Relaxed surfaces of Ge4Se7F2 (C2221)

Miller indices refer to the conventional cell with roughly a = 5.6 Å, b = 40.7 Å, c = 5.6 Å. A slab's termination, or an adsorbate's site, needn't be the most stable one. Unless it was free, the lattice is the bulk crystal's, which may come from another functional.

A (010) slab (4 F, 8 Ge and 14 Se atoms), relaxed in r2SCAN+rVV10:
26
Lattice="5.6015 0 0 0 5.6333 0 0 0 33.1488" pbc="T T F"
F 4.726 3.147 6.961
F 0.875 5.303 6.961
Ge 0 4.225 7.973
Se 4.149 0.062 9.058
Se 1.453 2.755 9.058
Ge 2.801 4.225 10.326
Se 4.244 2.832 11.585
Se 1.357 5.617 11.585
Ge 2.801 1.408 12.814
Se 1.402 2.845 14.073
Se 4.199 5.604 14.073
Ge 0 1.408 15.326
Se 1.437 0 16.574
Se 4.164 2.817 16.574
Ge 0 4.225 17.823
Se 4.199 0.029 19.076
Se 1.402 2.788 19.076
Ge 2.801 4.225 20.335
Se 1.357 0.016 21.564
Se 4.244 2.801 21.564
Ge 2.801 1.408 22.822
Se 1.453 2.879 24.091
Se 4.149 5.571 24.091
Ge 0 1.408 25.176
F 0.875 0.33 26.188
F 4.726 2.486 26.188

A (010) slab (8 F, 16 Ge and 28 Se atoms), relaxed in r2SCAN+rVV10 with the first 28 atoms held:
52
Lattice="5.6015 0 0 0 5.6333 0 0 0 53.5283" pbc="T T F"
Se 1.439 0 16.574
Se 4.163 2.817 16.574
Ge 0 4.225 17.822
Se 4.2 0.031 19.075
Se 1.401 2.785 19.075
Ge 2.801 4.225 20.33
Se 1.357 0.011 21.564
Se 4.244 2.805 21.564
Ge 2.801 1.408 22.816
Se 1.444 2.878 24.079
Se 4.158 5.572 24.079
Ge 0 1.408 25.183
F 0.887 0.333 26.199
F 4.715 2.483 26.199
F 1.914 3.15 27.33
F 3.687 5.3 27.33
Ge 2.801 4.225 28.345
Se 1.357 0.061 29.449
Se 4.245 2.756 29.449
Ge 0 4.225 30.712
Se 1.443 2.828 31.964
Se 4.158 5.622 31.964
Ge 0 1.408 33.198
Se 4.202 2.848 34.453
Se 1.399 5.602 34.453
Ge 2.801 1.408 35.706
Se 4.239 0 36.954
Se 1.362 2.817 36.954
F 4.726 3.147 6.961
F 0.875 5.303 6.961
Ge 0 4.225 7.973
Se 4.149 0.062 9.058
Se 1.453 2.755 9.058
Ge 2.801 4.225 10.326
Se 4.244 2.832 11.585
Se 1.357 5.617 11.585
Ge 2.801 1.408 12.814
Se 1.402 2.845 14.073
Se 4.199 5.604 14.073
Ge 0 1.408 15.326
Ge 2.801 4.225 38.203
Se 1.398 0.029 39.455
Se 4.203 2.788 39.455
Ge 0 4.225 40.714
Se 4.158 0.016 41.944
Se 1.443 2.801 41.944
Ge 0 1.408 43.202
Se 4.253 2.879 44.471
Se 1.348 5.571 44.471
Ge 2.801 1.408 45.555
F 3.676 0.33 46.567
F 1.926 2.486 46.567
